Relaxed structures: P63/mmc MnTe(0001) on F-43m ZnSe(111)A

4 cells of MnTe(0001) on 4 of ZnSe(111)A, with [1-210] along [10-1]; the film is strained by −2.9% and −2.9% in the plane and +2.3% along its normal. The learned potential PET-MAD placed the film on the substrate, for up to three pairs of terminations. DFT then relaxed up to 6 Å on each side of the interface, with the rest of the substrate held and the rest of the film rigid, and the same atoms of each slab alone.

The interface (28 Mn, 28 Se, 28 Te and 28 Zn atoms), relaxed in r2SCAN+rVV10:
112
Lattice="7.9828 0 0 -3.9914 6.9133 0 0 0 60.48" pbc="T T F"
Se 3.997 2.266 6.708
Se -1.95 5.787 6.715
Se 1.966 5.786 6.71
Zn 4 0.006 7.688
Zn 2.423 3.704 7.737
Zn 5.571 3.703 7.737
Zn 3.998 6.431 7.736
Se 0.004 0.018 10.111
Se 3.994 0.002 10.137
Se 1.983 3.449 10.11
Se -1.98 3.45 10.114
Zn 2.017 1.144 10.934
Zn 5.972 1.144 10.933
Zn 0.002 4.631 10.933
Zn 3.991 4.611 10.943
Se 1.996 1.152 13.38
Se 5.987 1.152 13.38
Se 0 4.609 13.38
Se 3.991 4.609 13.38
Zn 0 2.304 14.195
Zn 3.991 2.304 14.195
Zn -1.996 5.761 14.195
Zn 1.996 5.761 14.195
Se 0 2.304 16.639
Se 3.991 2.304 16.639
Se -1.996 5.761 16.639
Se 1.996 5.761 16.639
Zn 0 0 17.454
Zn 3.991 0 17.454
Zn -1.996 3.457 17.454
Zn 1.996 3.457 17.454
Se 0 0 19.898
Se 3.991 0 19.898
Se -1.996 3.457 19.898
Se 1.996 3.457 19.898
Zn 1.996 1.152 20.713
Zn 5.987 1.152 20.713
Zn 0 4.609 20.713
Zn 3.991 4.609 20.713
Se 1.996 1.152 23.157
Se 5.987 1.152 23.157
Se 0 4.609 23.157
Se 3.991 4.609 23.157
Zn 0.005 2.314 23.991
Zn 3.987 2.307 23.964
Zn 1.992 5.746 23.983
Zn -1.985 5.759 23.961
Se 3.956 2.32 26.392
Se -1.935 5.746 26.406
Se 1.968 5.683 26.444
Se 0.005 2.346 26.46
Zn 3.99 6.896 26.695
Zn 4.024 0.066 27.287
Zn 5.925 3.418 27.288
Zn 2.047 3.396 27.492
Te 4.247 0.03 29.838
Te -2.109 3.744 29.821
Se 1.889 3.303 29.889
Mn 0.086 4.6 31.275
Mn 2.252 1.22 31.402
Mn 5.931 1.464 31.446
Mn 3.743 4.423 31.372
Te 0.071 2.32 33.042
Te -2.004 5.816 33.021
Te 2.047 5.856 33.046
Te 4.015 2.37 33.251
Mn 0.028 4.68 34.724
Mn 2.012 1.133 34.799
Mn 6.084 1.216 34.809
Mn 4.012 4.733 34.79
Te 0.041 0.061 36.47
Te 4.033 0.061 36.47
Te -1.955 3.517 36.47
Te 2.037 3.517 36.47
Mn 2.037 1.213 38.15
Mn 6.028 1.213 38.15
Mn 0.041 4.67 38.15
Mn 4.033 4.67 38.15
Te 0.041 2.365 39.83
Te 4.033 2.365 39.83
Te -1.954 5.822 39.83
Te 2.037 5.822 39.83
Mn 2.037 1.213 41.51
Mn 6.028 1.213 41.51
Mn 0.041 4.67 41.51
Mn 4.033 4.67 41.51
Te 0.041 0.061 43.19
Te 4.033 0.061 43.19
Te -1.955 3.517 43.19
Te 2.037 3.517 43.19
Mn 2.037 1.213 44.87
Mn 6.028 1.213 44.87
Mn 0.041 4.67 44.87
Mn 4.033 4.67 44.87
Te 0.041 2.365 46.55
Te 4.033 2.365 46.55
Te -1.954 5.822 46.55
Te 2.037 5.822 46.55
Mn 6.114 1.164 48.253
Mn 0.127 4.621 48.253
Mn 1.946 1.267 48.358
Mn 3.941 4.723 48.358
Te 4.03 0.066 49.83
Te -1.957 3.522 49.83
Te 0.033 0.066 50.354
Te 2.029 3.523 50.354
Mn 5.83 1.333 51.594
Mn -0.157 4.79 51.594
Mn 2.409 1.003 52.018
Mn 4.404 4.46 52.018
Te 4.321 2.203 53.621
Te -1.666 5.66 53.621

The strained slab of P63/mmc MnTe(0001) alone (28 Mn and 28 Te atoms), relaxed in r2SCAN+rVV10:
56
Lattice="7.9828 0 0 -3.9914 6.9133 0 0 0 38.4" pbc="T T F"
Te 5.133 4.024 7.246
Te 3.983 0.084 7.365
Mn 5.617 1.742 8.726
Mn -0.634 4.753 8.721
Mn 2.292 1.064 9.21
Mn 3.955 4.711 9.49
Te 0.024 2.374 10.128
Te 1.968 5.861 10.86
Te 4.008 2.376 11.001
Te -1.977 5.835 10.999
Mn 6.108 1.218 12.473
Mn 0.077 4.601 12.474
Mn 2.049 1.205 12.613
Mn 3.927 4.731 12.569
Te 0.045 0.059 14.239
Te 4.036 0.059 14.239
Te -1.951 3.516 14.239
Te 2.041 3.516 14.239
Mn 2.041 1.212 15.919
Mn 6.032 1.212 15.919
Mn 0.045 4.668 15.919
Mn 4.036 4.668 15.919
Te 0.045 2.364 17.599
Te 4.036 2.364 17.599
Te -1.951 5.821 17.599
Te 2.041 5.821 17.599
Mn 2.041 1.212 19.279
Mn 6.032 1.212 19.279
Mn 0.045 4.668 19.279
Mn 4.036 4.668 19.279
Te 0.045 0.059 20.959
Te 4.036 0.059 20.959
Te -1.951 3.516 20.959
Te 2.041 3.516 20.959
Mn 2.041 1.212 22.639
Mn 6.032 1.212 22.639
Mn 0.045 4.668 22.639
Mn 4.036 4.668 22.639
Te 0.045 2.364 24.319
Te 4.036 2.364 24.319
Te -1.951 5.821 24.319
Te 2.041 5.821 24.319
Mn 6.118 1.163 26.022
Mn 0.131 4.62 26.022
Mn 1.949 1.266 26.127
Mn 3.945 4.722 26.127
Te 4.034 0.065 27.599
Te -1.953 3.521 27.599
Te 0.037 0.065 28.123
Te 2.032 3.522 28.123
Mn 5.834 1.332 29.363
Mn -0.153 4.788 29.363
Mn 2.412 1.002 29.787
Mn 4.408 4.458 29.787
Te 4.324 2.202 31.39
Te -1.663 5.659 31.39

The interface (28 Mn, 28 Se, 28 Te and 28 Zn atoms), relaxed in r2SCAN+rVV10:
112
Lattice="7.9828 0 0 -3.9914 6.9133 0 0 0 61.44" pbc="T T F"
Zn 5.972 1.14 6.83
Se -1.987 5.759 7.496
Se -0.062 2.266 7.595
Se 4.044 2.282 7.623
Se 2.007 5.814 7.628
Zn 1.977 3.442 8.361
Zn -1.993 3.614 8.545
Zn -3.844 6.835 8.546
Zn -0.131 6.833 8.549
Se 1.993 3.455 10.84
Se -1.996 3.461 10.97
Se -3.987 6.91 10.972
Se -0.004 6.912 10.975
Zn 1.996 1.152 11.744
Zn 5.987 1.152 11.744
Zn 0 4.609 11.744
Zn 3.991 4.609 11.744
Se 1.996 1.152 14.188
Se 5.987 1.152 14.188
Se 0 4.609 14.188
Se 3.991 4.609 14.188
Zn 0 2.304 15.003
Zn 3.991 2.304 15.003
Zn -1.996 5.761 15.003
Zn 1.996 5.761 15.003
Se 0 2.304 17.447
Se 3.991 2.304 17.447
Se -1.996 5.761 17.447
Se 1.996 5.761 17.447
Zn 0 0 18.262
Zn 3.991 0 18.262
Zn -1.996 3.457 18.262
Zn 1.996 3.457 18.262
Se 0 0 20.706
Se 3.991 0 20.706
Se -1.996 3.457 20.706
Se 1.996 3.457 20.706
Zn 1.996 1.152 21.521
Zn 5.987 1.152 21.521
Zn 0 4.609 21.521
Zn 3.991 4.609 21.521
Se 1.982 1.149 23.957
Se 5.982 1.153 23.963
Se -0.007 4.614 23.986
Se 3.972 4.623 23.96
Zn 3.982 2.311 24.735
Zn -0.007 2.295 24.817
Zn -2.014 5.762 24.827
Zn 1.994 5.778 24.845
Se 3.969 2.319 27.218
Se -0.007 2.114 27.267
Zn 1.844 3.545 27.328
Se -2.224 5.87 27.261
Se 2.125 5.87 27.308
Zn -1.878 3.548 27.487
Zn -0.057 6.77 27.495
Te 3.874 0.084 30.534
Te -1.725 3.323 30.572
Mn 5.957 1.066 32.049
Mn 0.065 4.71 32.066
Mn 4.578 4.292 32.414
Mn 2.396 0.938 32.531
Te 2.386 5.554 33.55
Te 0.326 2.135 33.829
Te 4.331 2.12 34.126
Te -1.654 5.59 34.135
Mn 6.403 0.916 35.579
Mn 0.426 4.393 35.582
Mn 2.252 1.026 35.672
Mn 4.294 4.45 35.676
Te -1.645 3.273 37.313
Te 2.347 3.273 37.313
Te -3.64 6.729 37.313
Te 0.351 6.729 37.313
Mn 2.347 0.968 38.993
Mn 6.338 0.968 38.993
Mn 0.351 4.425 38.993
Mn 4.342 4.425 38.993
Te 0.351 2.12 40.673
Te 4.342 2.12 40.673
Te -1.645 5.577 40.673
Te 2.347 5.577 40.673
Mn 2.347 0.968 42.353
Mn 6.338 0.968 42.353
Mn 0.351 4.425 42.353
Mn 4.342 4.425 42.353
Te -1.645 3.273 44.033
Te 2.347 3.273 44.033
Te -3.64 6.729 44.033
Te 0.351 6.729 44.033
Mn 2.347 0.968 45.713
Mn 6.338 0.968 45.713
Mn 0.351 4.425 45.713
Mn 4.342 4.425 45.713
Te 0.351 2.12 47.393
Te 4.342 2.12 47.393
Te -1.645 5.577 47.393
Te 2.347 5.577 47.393
Mn 6.424 0.919 49.097
Mn 0.437 4.376 49.097
Mn 2.255 1.022 49.202
Mn 4.251 4.479 49.202
Te -1.647 3.278 50.673
Te 0.349 6.734 50.673
Te 2.339 3.278 51.198
Te -3.648 6.735 51.198
Mn 6.14 1.088 52.438
Mn 0.153 4.545 52.438
Mn 2.719 0.758 52.861
Mn 4.714 4.215 52.861
Te 4.631 1.958 54.464
Te -1.357 5.415 54.464
